Relaxed structures from a DFT study of these cases:
- a 2-atom W cluster on Mo(110)
- a single W adatom on Mo(110)
- a 3-atom W cluster on Mo(110)
- a 4-atom W cluster on Mo(110)
- a 5-atom W cluster on Mo(110)
- a 6-atom W cluster on Mo(110)

They can include metastable forms and reference structures, such as a clean host or a free molecule. Learned potentials proposed many of the starting structures, and made any amorphous part.

A slab (Mo96W3), relaxed in PBEsol with the first 48 atoms held:
99
Lattice="10.8412 -7.6659 0 7.2275 10.2212 0 0 0 25.0901" pbc="T T F"
Mo 7.227 -5.111 1.991
Mo 9.938 -5.111 1.991
Mo 3.614 -2.555 1.991
Mo 6.324 -2.555 1.991
Mo 9.034 -2.555 1.991
Mo 11.745 -2.555 1.991
Mo 0 0 1.991
Mo 2.71 0 1.991
Mo 5.42 0 1.991
Mo 8.13 0 1.991
Mo 10.841 0 1.991
Mo 13.552 0 1.991
Mo 1.807 2.555 1.991
Mo 4.517 2.555 1.991
Mo 7.227 2.555 1.991
Mo 9.937 2.555 1.991
Mo 12.649 2.555 1.991
Mo 15.359 2.555 1.991
Mo 3.614 5.111 1.991
Mo 6.324 5.111 1.991
Mo 9.035 5.111 1.991
Mo 11.745 5.111 1.991
Mo 5.42 7.666 1.991
Mo 8.13 7.666 1.991
Mo 9.034 -6.388 4.205
Mo 5.42 -3.833 4.205
Mo 8.13 -3.833 4.205
Mo 10.841 -3.833 4.205
Mo 1.807 -1.277 4.205
Mo 4.517 -1.277 4.205
Mo 7.227 -1.278 4.205
Mo 9.938 -1.278 4.205
Mo 12.649 -1.277 4.205
Mo 0.903 1.277 4.205
Mo 3.614 1.277 4.205
Mo 6.324 1.277 4.205
Mo 9.034 1.277 4.205
Mo 11.745 1.277 4.205
Mo 14.455 1.277 4.205
Mo 2.71 3.833 4.205
Mo 5.42 3.833 4.205
Mo 8.13 3.833 4.205
Mo 10.841 3.833 4.205
Mo 13.552 3.833 4.205
Mo 4.517 6.388 4.205
Mo 7.227 6.388 4.205
Mo 9.938 6.388 4.205
Mo 6.324 8.944 4.205
Mo 9.928 -5.125 6.41
Mo 12.628 -5.125 6.405
Mo 6.32 -2.551 6.423
Mo 9.027 -2.58 6.405
Mo 11.747 -2.552 6.415
Mo 2.716 -0.002 6.423
Mo 5.422 0.002 6.414
Mo 8.123 -0.004 6.431
Mo 10.839 0.003 6.419
Mo 13.575 0.033 6.407
Mo 4.516 2.547 6.431
Mo 7.227 2.554 6.433
Mo 9.939 2.563 6.428
Mo 12.649 2.575 6.403
Mo 15.365 2.564 6.437
Mo 3.617 5.11 6.419
Mo 6.331 5.114 6.428
Mo 9.028 5.103 6.417
Mo 11.739 5.116 6.419
Mo 14.445 5.115 6.428
Mo 5.438 7.673 6.403
Mo 8.138 7.662 6.419
Mo 10.84 7.664 6.411
Mo 7.235 10.213 6.428
Mo 9.06 -6.352 8.521
Mo 8.119 -3.824 8.523
Mo 4.502 -1.299 8.54
Mo 0.916 1.27 8.523
Mo 14.477 1.309 8.533
Mo 13.517 3.834 8.524
Mo 9.933 6.381 8.534
Mo 12.634 6.393 8.54
Mo 6.336 8.911 8.524
Mo 9.043 8.932 8.54
Mo 10.871 -3.79 8.603
Mo 7.194 -1.252 8.566
Mo 9.877 -1.271 8.639
Mo 15.344 -1.293 8.61
Mo 12.688 -1.222 8.644
Mo 3.649 1.254 8.566
Mo 6.322 1.275 8.572
Mo 9.005 1.301 8.626
Mo 11.735 1.259 8.61
Mo 2.737 3.778 8.639
Mo 5.452 3.813 8.626
Mo 8.118 3.815 8.579
Mo 10.824 3.842 8.553
Mo 7.242 6.375 8.553
W 14.389 -2.573 10.489
W 11.806 -2.469 10.538
W 10.846 -0.068 10.489

A slab (Mo96W4), relaxed in r2SCAN+rVV10 with the first 48 atoms held:
100
Lattice="10.8887 -7.6995 0 7.2591 10.266 0 0 0 25.2" pbc="T T F"
Mo 7.259 -5.133 2
Mo 9.981 -5.133 2
Mo 3.63 -2.566 2
Mo 6.352 -2.566 2
Mo 9.074 -2.566 2
Mo 11.796 -2.566 2
Mo 0 0 2
Mo 2.722 0 2
Mo 5.444 0 2
Mo 8.166 0 2
Mo 10.889 0 2
Mo 13.611 0 2
Mo 1.815 2.566 2
Mo 4.537 2.566 2
Mo 7.259 2.566 2
Mo 9.981 2.566 2
Mo 12.704 2.566 2
Mo 15.426 2.566 2
Mo 3.63 5.133 2
Mo 6.352 5.133 2
Mo 9.074 5.133 2
Mo 11.796 5.133 2
Mo 5.444 7.7 2
Mo 8.166 7.7 2
Mo 9.074 -6.416 4.223
Mo 5.444 -3.85 4.223
Mo 8.166 -3.85 4.223
Mo 10.889 -3.85 4.223
Mo 1.815 -1.283 4.223
Mo 4.537 -1.283 4.223
Mo 7.259 -1.283 4.223
Mo 9.981 -1.283 4.223
Mo 12.704 -1.283 4.223
Mo 0.907 1.283 4.223
Mo 3.63 1.283 4.223
Mo 6.352 1.283 4.223
Mo 9.074 1.283 4.223
Mo 11.796 1.283 4.223
Mo 14.518 1.283 4.223
Mo 2.722 3.85 4.223
Mo 5.444 3.85 4.223
Mo 8.166 3.85 4.223
Mo 10.889 3.85 4.223
Mo 13.611 3.85 4.223
Mo 4.537 6.416 4.223
Mo 7.259 6.416 4.223
Mo 9.981 6.416 4.223
Mo 6.352 8.983 4.223
Mo 9.062 -2.585 6.446
Mo 0 0 6.443
Mo 5.431 -0.018 6.446
Mo 8.154 -0.018 6.414
Mo 10.898 -0.006 6.449
Mo 1.815 2.567 6.447
Mo 7.25 2.573 6.449
Mo 9.994 2.585 6.414
Mo 12.717 2.584 6.446
Mo 9.086 5.152 6.446
Mo 5.444 7.699 6.447
Mo 7.27 -5.141 6.465
Mo 9.984 -5.139 6.451
Mo 3.618 -2.558 6.465
Mo 6.337 -2.587 6.452
Mo 11.794 -2.574 6.46
Mo 2.716 0 6.451
Mo 13.618 0.005 6.46
Mo 4.53 2.562 6.46
Mo 15.432 2.566 6.451
Mo 3.63 5.133 6.463
Mo 6.354 5.141 6.46
Mo 11.811 5.154 6.452
Mo 8.164 7.705 6.451
Mo 9.091 -6.428 8.591
Mo 5.444 -3.85 8.556
Mo 8.199 -3.85 8.588
Mo 10.909 -3.845 8.598
Mo 1.798 -1.271 8.591
Mo 4.526 -1.253 8.588
Mo 7.265 -1.276 8.607
Mo 12.75 -1.316 8.638
Mo 0.905 1.28 8.582
Mo 3.627 1.304 8.598
Mo 9.074 1.283 8.59
Mo 14.521 1.262 8.598
Mo 10.883 3.842 8.607
Mo 13.622 3.819 8.588
Mo 2.724 3.853 8.622
Mo 5.398 3.883 8.638
Mo 4.535 6.413 8.622
Mo 7.238 6.412 8.598
Mo 9.949 6.416 8.588
Mo 6.354 8.986 8.582
Mo 10.005 -1.295 8.69
Mo 6.332 1.302 8.69
Mo 11.815 1.265 8.69
Mo 8.143 3.862 8.69
W 8.226 0.084 10.625
W 9.921 2.482 10.625
W 10.779 0.077 10.674
W 7.369 2.489 10.674

A slab (Mo96W4), relaxed in r2SCAN+rVV10 with the first 48 atoms held:
100
Lattice="10.8887 -7.6995 0 7.2591 10.266 0 0 0 25.2" pbc="T T F"
Mo 7.259 -5.133 2
Mo 9.981 -5.133 2
Mo 3.63 -2.566 2
Mo 6.352 -2.566 2
Mo 9.074 -2.566 2
Mo 11.796 -2.566 2
Mo 0 0 2
Mo 2.722 0 2
Mo 5.444 0 2
Mo 8.166 0 2
Mo 10.889 0 2
Mo 13.611 0 2
Mo 1.815 2.566 2
Mo 4.537 2.566 2
Mo 7.259 2.566 2
Mo 9.981 2.566 2
Mo 12.704 2.566 2
Mo 15.426 2.566 2
Mo 3.63 5.133 2
Mo 6.352 5.133 2
Mo 9.074 5.133 2
Mo 11.796 5.133 2
Mo 5.444 7.7 2
Mo 8.166 7.7 2
Mo 9.074 -6.416 4.223
Mo 5.444 -3.85 4.223
Mo 8.166 -3.85 4.223
Mo 10.889 -3.85 4.223
Mo 1.815 -1.283 4.223
Mo 4.537 -1.283 4.223
Mo 7.259 -1.283 4.223
Mo 9.981 -1.283 4.223
Mo 12.704 -1.283 4.223
Mo 0.907 1.283 4.223
Mo 3.63 1.283 4.223
Mo 6.352 1.283 4.223
Mo 9.074 1.283 4.223
Mo 11.796 1.283 4.223
Mo 14.518 1.283 4.223
Mo 2.722 3.85 4.223
Mo 5.444 3.85 4.223
Mo 8.166 3.85 4.223
Mo 10.889 3.85 4.223
Mo 13.611 3.85 4.223
Mo 4.537 6.416 4.223
Mo 7.259 6.416 4.223
Mo 9.981 6.416 4.223
Mo 6.352 8.983 4.223
Mo 3.628 -2.565 6.449
Mo 6.352 -2.565 6.449
Mo 11.796 -2.593 6.419
Mo 14.507 -2.559 6.447
Mo 10.88 0.006 6.449
Mo 13.636 0.008 6.419
Mo 1.801 2.541 6.439
Mo 4.518 2.553 6.445
Mo 7.272 2.557 6.45
Mo 11.795 5.132 6.449
Mo 6.358 5.155 6.445
Mo 5.464 7.721 6.439
Mo 7.252 -5.128 6.457
Mo 9.97 -5.139 6.454
Mo 9.06 -2.564 6.453
Mo 0.006 -0.004 6.47
Mo 2.723 -0.007 6.461
Mo 5.45 0 6.455
Mo 8.168 0.001 6.452
Mo 9.981 2.564 6.452
Mo 12.696 2.579 6.453
Mo 15.428 2.58 6.454
Mo 9.075 5.128 6.455
Mo 8.173 7.701 6.461
Mo 9.078 -6.419 8.571
Mo 10.822 -3.865 8.572
Mo 5.439 -3.846 8.59
Mo 8.135 -3.834 8.613
Mo 1.823 -1.289 8.589
Mo 4.537 -1.288 8.586
Mo 7.264 -1.288 8.596
Mo 12.633 -1.233 8.597
Mo 0.928 1.302 8.598
Mo 3.673 1.276 8.616
Mo 6.37 1.264 8.627
Mo 9.095 1.268 8.592
Mo 14.51 1.352 8.572
Mo 5.566 3.763 8.579
Mo 8.191 3.839 8.627
Mo 10.895 3.847 8.596
Mo 13.585 3.874 8.613
Mo 7.281 6.378 8.616
Mo 9.985 6.418 8.586
Mo 6.341 8.957 8.598
Mo 9.951 -1.299 8.652
Mo 11.801 1.317 8.651
Mo 2.77 3.834 8.738
Mo 4.567 6.376 8.738
W 12.242 -2.734 10.563
W 13.918 -0.365 10.563
W 4.249 4.695 10.668
W 13.72 -2.002 12.313

A slab (Mo96W4), relaxed in RPBE with the first 48 atoms held:
100
Lattice="10.9981 -7.7769 0 7.3321 10.3691 0 0 0 25.4533" pbc="T T F"
Mo 7.332 -5.185 2.02
Mo 10.081 -5.185 2.02
Mo 3.667 -2.592 2.02
Mo 6.416 -2.592 2.02
Mo 9.165 -2.592 2.02
Mo 11.915 -2.592 2.02
Mo 0 0 2.02
Mo 2.749 0 2.02
Mo 5.499 0 2.02
Mo 8.248 0 2.02
Mo 10.998 0 2.02
Mo 13.748 0 2.02
Mo 1.833 2.592 2.02
Mo 4.583 2.592 2.02
Mo 7.332 2.592 2.02
Mo 10.081 2.592 2.02
Mo 12.832 2.592 2.02
Mo 15.581 2.592 2.02
Mo 3.667 5.185 2.02
Mo 6.416 5.185 2.02
Mo 9.165 5.185 2.02
Mo 11.915 5.185 2.02
Mo 5.499 7.777 2.02
Mo 8.248 7.777 2.02
Mo 9.165 -6.481 4.265
Mo 5.499 -3.889 4.265
Mo 8.248 -3.889 4.265
Mo 10.998 -3.889 4.265
Mo 1.833 -1.296 4.265
Mo 4.583 -1.296 4.265
Mo 7.332 -1.296 4.265
Mo 10.081 -1.296 4.265
Mo 12.832 -1.296 4.265
Mo 0.916 1.296 4.265
Mo 3.667 1.296 4.265
Mo 6.416 1.296 4.265
Mo 9.165 1.296 4.265
Mo 11.915 1.296 4.265
Mo 14.664 1.296 4.265
Mo 2.749 3.889 4.265
Mo 5.499 3.889 4.265
Mo 8.248 3.889 4.265
Mo 10.998 3.889 4.265
Mo 13.748 3.889 4.265
Mo 4.583 6.48 4.265
Mo 7.332 6.48 4.265
Mo 10.081 6.48 4.265
Mo 6.416 9.073 4.265
Mo 7.343 -5.193 6.529
Mo 10.084 -5.189 6.516
Mo 3.655 -2.584 6.529
Mo 6.4 -2.615 6.517
Mo 9.15 -2.61 6.509
Mo 11.91 -2.598 6.526
Mo 0 0 6.509
Mo 2.744 0.001 6.516
Mo 5.487 -0.02 6.51
Mo 8.235 -0.019 6.477
Mo 11.005 -0.005 6.518
Mo 13.752 0.006 6.526
Mo 1.834 2.594 6.512
Mo 4.578 2.586 6.526
Mo 7.326 2.597 6.518
Mo 10.095 2.612 6.476
Mo 12.843 2.612 6.509
Mo 15.586 2.591 6.516
Mo 3.666 5.185 6.529
Mo 6.42 5.191 6.526
Mo 9.18 5.202 6.509
Mo 11.93 5.207 6.517
Mo 5.498 7.775 6.512
Mo 8.246 7.782 6.516
Mo 5.499 -3.888 8.632
Mo 9.181 -6.492 8.667
Mo 8.28 -3.888 8.662
Mo 11.015 -3.884 8.676
Mo 1.816 -1.284 8.667
Mo 4.573 -1.266 8.662
Mo 7.34 -1.285 8.696
Mo 12.879 -1.33 8.719
Mo 0.914 1.293 8.661
Mo 3.665 1.314 8.676
Mo 9.165 1.296 8.681
Mo 14.665 1.278 8.676
Mo 2.752 3.891 8.699
Mo 5.451 3.922 8.719
Mo 10.99 3.878 8.696
Mo 13.757 3.859 8.662
Mo 4.58 6.478 8.699
Mo 7.315 6.476 8.676
Mo 10.05 6.48 8.662
Mo 6.418 9.076 8.661
Mo 10.105 -1.309 8.776
Mo 6.396 1.314 8.776
Mo 11.934 1.278 8.776
Mo 8.225 3.901 8.776
W 8.306 0.082 10.738
W 10.024 2.511 10.738
W 10.885 0.08 10.783
W 7.445 2.513 10.783

A slab (Mo96W4), relaxed in PBEsol with the first 48 atoms held:
100
Lattice="10.8412 -7.6659 0 7.2275 10.2212 0 0 0 25.0901" pbc="T T F"
Mo 7.227 -5.111 1.991
Mo 9.938 -5.111 1.991
Mo 3.614 -2.555 1.991
Mo 6.324 -2.555 1.991
Mo 9.034 -2.555 1.991
Mo 11.745 -2.555 1.991
Mo 0 0 1.991
Mo 2.71 0 1.991
Mo 5.42 0 1.991
Mo 8.13 0 1.991
Mo 10.841 0 1.991
Mo 13.552 0 1.991
Mo 1.807 2.555 1.991
Mo 4.517 2.555 1.991
Mo 7.227 2.555 1.991
Mo 9.937 2.555 1.991
Mo 12.649 2.555 1.991
Mo 15.359 2.555 1.991
Mo 3.614 5.111 1.991
Mo 6.324 5.111 1.991
Mo 9.035 5.111 1.991
Mo 11.745 5.111 1.991
Mo 5.42 7.666 1.991
Mo 8.13 7.666 1.991
Mo 9.034 -6.388 4.205
Mo 5.42 -3.833 4.205
Mo 8.13 -3.833 4.205
Mo 10.841 -3.833 4.205
Mo 1.807 -1.277 4.205
Mo 4.517 -1.277 4.205
Mo 7.227 -1.278 4.205
Mo 9.938 -1.278 4.205
Mo 12.649 -1.277 4.205
Mo 0.903 1.277 4.205
Mo 3.614 1.277 4.205
Mo 6.324 1.277 4.205
Mo 9.034 1.277 4.205
Mo 11.745 1.277 4.205
Mo 14.455 1.277 4.205
Mo 2.71 3.833 4.205
Mo 5.42 3.833 4.205
Mo 8.13 3.833 4.205
Mo 10.841 3.833 4.205
Mo 13.552 3.833 4.205
Mo 4.517 6.388 4.205
Mo 7.227 6.388 4.205
Mo 9.938 6.388 4.205
Mo 6.324 8.944 4.205
Mo 7.238 -5.118 6.432
Mo 9.941 -5.115 6.419
Mo 6.31 -2.575 6.423
Mo 9.023 -2.571 6.414
Mo 11.742 -2.561 6.429
Mo 3.603 -2.547 6.432
Mo 0 0 6.412
Mo 2.705 0.002 6.419
Mo 5.41 -0.016 6.415
Mo 8.118 -0.018 6.381
Mo 10.85 -0.006 6.421
Mo 13.557 0.004 6.429
Mo 1.809 2.558 6.415
Mo 4.512 2.551 6.429
Mo 7.219 2.562 6.421
Mo 9.95 2.573 6.381
Mo 12.659 2.571 6.414
Mo 15.363 2.554 6.419
Mo 3.614 5.111 6.434
Mo 6.326 5.117 6.429
Mo 9.046 5.126 6.414
Mo 11.758 5.13 6.423
Mo 5.419 7.664 6.416
Mo 8.128 7.67 6.419
Mo 9.05 -6.399 8.545
Mo 5.421 -3.833 8.514
Mo 8.161 -3.837 8.541
Mo 1.792 -1.267 8.545
Mo 4.503 -1.25 8.541
Mo 0.9 1.273 8.537
Mo 9.034 1.278 8.541
Mo 13.565 3.806 8.541
Mo 9.907 6.392 8.541
Mo 6.327 8.948 8.537
Mo 10.859 -3.832 8.554
Mo 7.23 -1.274 8.571
Mo 9.958 -1.297 8.643
Mo 12.696 -1.311 8.594
Mo 3.609 1.294 8.555
Mo 6.299 1.29 8.643
Mo 11.77 1.265 8.643
Mo 14.46 1.261 8.555
Mo 2.71 3.833 8.577
Mo 10.839 3.829 8.571
Mo 5.373 3.867 8.594
Mo 8.111 3.852 8.643
Mo 4.517 6.388 8.577
Mo 7.21 6.387 8.555
W 8.185 0.077 10.576
W 10.731 0.078 10.614
W 7.338 2.478 10.614
W 9.884 2.479 10.576

A slab (Mo96W4), relaxed in RPBE with the first 48 atoms held:
100
Lattice="10.9981 -7.7769 0 7.3321 10.3691 0 0 0 25.4533" pbc="T T F"
Mo 7.332 -5.185 2.02
Mo 10.081 -5.185 2.02
Mo 3.667 -2.592 2.02
Mo 6.416 -2.592 2.02
Mo 9.165 -2.592 2.02
Mo 11.915 -2.592 2.02
Mo 0 0 2.02
Mo 2.749 0 2.02
Mo 5.499 0 2.02
Mo 8.248 0 2.02
Mo 10.998 0 2.02
Mo 13.748 0 2.02
Mo 1.833 2.592 2.02
Mo 4.583 2.592 2.02
Mo 7.332 2.592 2.02
Mo 10.081 2.592 2.02
Mo 12.832 2.592 2.02
Mo 15.581 2.592 2.02
Mo 3.667 5.185 2.02
Mo 6.416 5.185 2.02
Mo 9.165 5.185 2.02
Mo 11.915 5.185 2.02
Mo 5.499 7.777 2.02
Mo 8.248 7.777 2.02
Mo 9.165 -6.481 4.265
Mo 5.499 -3.889 4.265
Mo 8.248 -3.889 4.265
Mo 10.998 -3.889 4.265
Mo 1.833 -1.296 4.265
Mo 4.583 -1.296 4.265
Mo 7.332 -1.296 4.265
Mo 10.081 -1.296 4.265
Mo 12.832 -1.296 4.265
Mo 0.916 1.296 4.265
Mo 3.667 1.296 4.265
Mo 6.416 1.296 4.265
Mo 9.165 1.296 4.265
Mo 11.915 1.296 4.265
Mo 14.664 1.296 4.265
Mo 2.749 3.889 4.265
Mo 5.499 3.889 4.265
Mo 8.248 3.889 4.265
Mo 10.998 3.889 4.265
Mo 13.748 3.889 4.265
Mo 4.583 6.48 4.265
Mo 7.332 6.48 4.265
Mo 10.081 6.48 4.265
Mo 6.416 9.073 4.265
Mo 7.325 -5.179 6.52
Mo 10.07 -5.192 6.518
Mo 3.664 -2.591 6.513
Mo 6.416 -2.59 6.514
Mo 9.152 -2.59 6.518
Mo 11.916 -2.621 6.483
Mo 14.651 -2.583 6.518
Mo 0.007 -0.005 6.534
Mo 2.752 -0.007 6.525
Mo 5.505 0.002 6.519
Mo 8.252 0.001 6.518
Mo 10.991 0.005 6.515
Mo 13.775 0.008 6.483
Mo 1.819 2.569 6.504
Mo 4.56 2.582 6.511
Mo 7.343 2.584 6.516
Mo 10.082 2.589 6.517
Mo 12.825 2.604 6.518
Mo 15.584 2.606 6.518
Mo 6.418 5.21 6.511
Mo 9.165 5.178 6.519
Mo 11.913 5.184 6.514
Mo 5.517 7.799 6.504
Mo 8.256 7.777 6.525
Mo 9.17 -6.484 8.644
Mo 5.494 -3.885 8.668
Mo 8.216 -3.873 8.688
Mo 10.934 -3.905 8.656
Mo 1.842 -1.302 8.665
Mo 4.583 -1.301 8.663
Mo 7.336 -1.302 8.675
Mo 10.048 -1.317 8.73
Mo 12.755 -1.242 8.685
Mo 0.94 1.314 8.671
Mo 3.708 1.288 8.689
Mo 6.432 1.277 8.701
Mo 9.187 1.281 8.67
Mo 11.922 1.335 8.73
Mo 14.658 1.362 8.656
Mo 5.615 3.806 8.663
Mo 8.272 3.879 8.701
Mo 11.005 3.887 8.675
Mo 13.722 3.914 8.688
Mo 7.354 6.443 8.689
Mo 10.086 6.482 8.663
Mo 6.406 9.045 8.671
Mo 2.796 3.879 8.844
Mo 4.607 6.439 8.844
W 12.351 -2.746 10.676
W 14.038 -0.361 10.676
W 4.276 4.753 10.797
W 13.835 -2.006 12.463

A slab (Mo96W4), relaxed in PBEsol with the first 48 atoms held:
100
Lattice="10.8412 -7.6659 0 7.2275 10.2212 0 0 0 25.0901" pbc="T T F"
Mo 7.227 -5.111 1.991
Mo 9.938 -5.111 1.991
Mo 3.614 -2.555 1.991
Mo 6.324 -2.555 1.991
Mo 9.034 -2.555 1.991
Mo 11.745 -2.555 1.991
Mo 0 0 1.991
Mo 2.71 0 1.991
Mo 5.42 0 1.991
Mo 8.13 0 1.991
Mo 10.841 0 1.991
Mo 13.552 0 1.991
Mo 1.807 2.555 1.991
Mo 4.517 2.555 1.991
Mo 7.227 2.555 1.991
Mo 9.937 2.555 1.991
Mo 12.649 2.555 1.991
Mo 15.359 2.555 1.991
Mo 3.614 5.111 1.991
Mo 6.324 5.111 1.991
Mo 9.035 5.111 1.991
Mo 11.745 5.111 1.991
Mo 5.42 7.666 1.991
Mo 8.13 7.666 1.991
Mo 9.034 -6.388 4.205
Mo 5.42 -3.833 4.205
Mo 8.13 -3.833 4.205
Mo 10.841 -3.833 4.205
Mo 1.807 -1.277 4.205
Mo 4.517 -1.277 4.205
Mo 7.227 -1.278 4.205
Mo 9.938 -1.278 4.205
Mo 12.649 -1.277 4.205
Mo 0.903 1.277 4.205
Mo 3.614 1.277 4.205
Mo 6.324 1.277 4.205
Mo 9.034 1.277 4.205
Mo 11.745 1.277 4.205
Mo 14.455 1.277 4.205
Mo 2.71 3.833 4.205
Mo 5.42 3.833 4.205
Mo 8.13 3.833 4.205
Mo 10.841 3.833 4.205
Mo 13.552 3.833 4.205
Mo 4.517 6.388 4.205
Mo 7.227 6.388 4.205
Mo 9.938 6.388 4.205
Mo 6.324 8.944 4.205
Mo 7.221 -5.106 6.424
Mo 9.928 -5.116 6.422
Mo 3.612 -2.554 6.415
Mo 6.324 -2.553 6.416
Mo 9.021 -2.552 6.422
Mo 11.745 -2.581 6.387
Mo 14.444 -2.548 6.417
Mo 0.006 -0.004 6.438
Mo 2.713 -0.005 6.429
Mo 5.426 0.002 6.422
Mo 8.133 0 6.42
Mo 10.832 0.006 6.419
Mo 13.576 0.008 6.387
Mo 1.795 2.534 6.409
Mo 4.498 2.545 6.414
Mo 7.239 2.547 6.42
Mo 9.938 2.553 6.42
Mo 12.641 2.566 6.422
Mo 15.361 2.567 6.422
Mo 6.328 5.133 6.414
Mo 9.034 5.104 6.422
Mo 11.742 5.11 6.416
Mo 5.437 7.685 6.409
Mo 8.137 7.666 6.429
Mo 9.039 -6.391 8.525
Mo 5.416 -3.83 8.544
Mo 10.776 -3.848 8.533
Mo 1.813 -1.282 8.544
Mo 4.516 -1.283 8.539
Mo 12.574 -1.225 8.545
Mo 9.055 1.263 8.548
Mo 14.448 1.344 8.532
Mo 5.538 3.75 8.538
Mo 9.943 6.391 8.539
Mo 8.097 -3.819 8.566
Mo 7.23 -1.283 8.551
Mo 9.901 -1.296 8.607
Mo 0.925 1.294 8.551
Mo 3.656 1.267 8.569
Mo 6.342 1.255 8.579
Mo 11.749 1.318 8.607
Mo 8.158 3.824 8.579
Mo 10.847 3.832 8.551
Mo 13.527 3.86 8.566
Mo 7.252 6.352 8.569
Mo 6.316 8.918 8.551
Mo 2.757 3.82 8.7
Mo 4.545 6.349 8.7
W 12.17 -2.714 10.51
W 13.843 -0.348 10.51
W 4.221 4.681 10.625
W 13.639 -1.978 12.264

A slab (Mo96W5), relaxed in r2SCAN+rVV10 with the first 48 atoms held:
101
Lattice="10.8887 -7.6995 0 7.2591 10.266 0 0 0 25.2" pbc="T T F"
Mo 7.259 -5.133 2
Mo 9.981 -5.133 2
Mo 3.63 -2.566 2
Mo 6.352 -2.566 2
Mo 9.074 -2.566 2
Mo 11.796 -2.566 2
Mo 0 0 2
Mo 2.722 0 2
Mo 5.444 0 2
Mo 8.166 0 2
Mo 10.889 0 2
Mo 13.611 0 2
Mo 1.815 2.566 2
Mo 4.537 2.566 2
Mo 7.259 2.566 2
Mo 9.981 2.566 2
Mo 12.704 2.566 2
Mo 15.426 2.566 2
Mo 3.63 5.133 2
Mo 6.352 5.133 2
Mo 9.074 5.133 2
Mo 11.796 5.133 2
Mo 5.444 7.7 2
Mo 8.166 7.7 2
Mo 9.074 -6.416 4.223
Mo 5.444 -3.85 4.223
Mo 8.166 -3.85 4.223
Mo 10.889 -3.85 4.223
Mo 1.815 -1.283 4.223
Mo 4.537 -1.283 4.223
Mo 7.259 -1.283 4.223
Mo 9.981 -1.283 4.223
Mo 12.704 -1.283 4.223
Mo 0.907 1.283 4.223
Mo 3.63 1.283 4.223
Mo 6.352 1.283 4.223
Mo 9.074 1.283 4.223
Mo 11.796 1.283 4.223
Mo 14.518 1.283 4.223
Mo 2.722 3.85 4.223
Mo 5.444 3.85 4.223
Mo 8.166 3.85 4.223
Mo 10.889 3.85 4.223
Mo 13.611 3.85 4.223
Mo 4.537 6.416 4.223
Mo 7.259 6.416 4.223
Mo 9.981 6.416 4.223
Mo 6.352 8.983 4.223
Mo 2.736 0.016 6.409
Mo 5.452 0.022 6.449
Mo 10.887 -0.002 6.444
Mo 1.828 2.587 6.422
Mo 12.702 2.567 6.446
Mo 9.065 5.114 6.446
Mo 8.152 7.68 6.419
Mo 7.24 10.234 6.394
Mo 7.26 -5.13 6.461
Mo 9.975 -5.137 6.45
Mo 3.636 -2.57 6.454
Mo 6.359 -2.557 6.466
Mo 9.079 -2.573 6.457
Mo 11.804 -2.552 6.453
Mo 14.518 -2.542 6.452
Mo 8.173 -0.002 6.451
Mo 13.605 0.005 6.454
Mo 4.55 2.597 6.451
Mo 7.268 2.559 6.462
Mo 9.983 2.562 6.45
Mo 15.413 2.561 6.462
Mo 6.343 5.114 6.456
Mo 11.796 5.132 6.458
Mo 5.428 7.678 6.462
Mo 11.742 -6.439 8.594
Mo 5.486 -3.877 8.64
Mo 8.174 -3.85 8.624
Mo 1.818 -1.28 8.598
Mo 7.264 -1.297 8.605
Mo 9.974 -1.284 8.591
Mo 12.67 -1.285 8.606
Mo 15.407 -1.27 8.572
Mo 6.371 1.247 8.586
Mo 9.099 1.279 8.594
Mo 11.78 1.281 8.581
Mo 14.504 1.306 8.608
Mo 5.466 3.849 8.569
Mo 13.605 3.849 8.611
Mo 8.206 3.853 8.593
Mo 10.915 3.861 8.597
Mo 16.279 3.866 8.642
Mo 7.278 6.426 8.614
Mo 10.905 -3.824 8.681
Mo 4.546 -1.288 8.699
Mo 3.64 1.327 8.667
Mo 17.191 1.283 8.675
Mo 2.715 3.841 8.65
Mo 10.011 6.403 8.698
W 12.504 -5.2 10.528
W 8.222 7.781 10.637
W 3.514 -2.48 10.661
W 0.148 -0.045 10.681
W 2.64 0.025 10.663
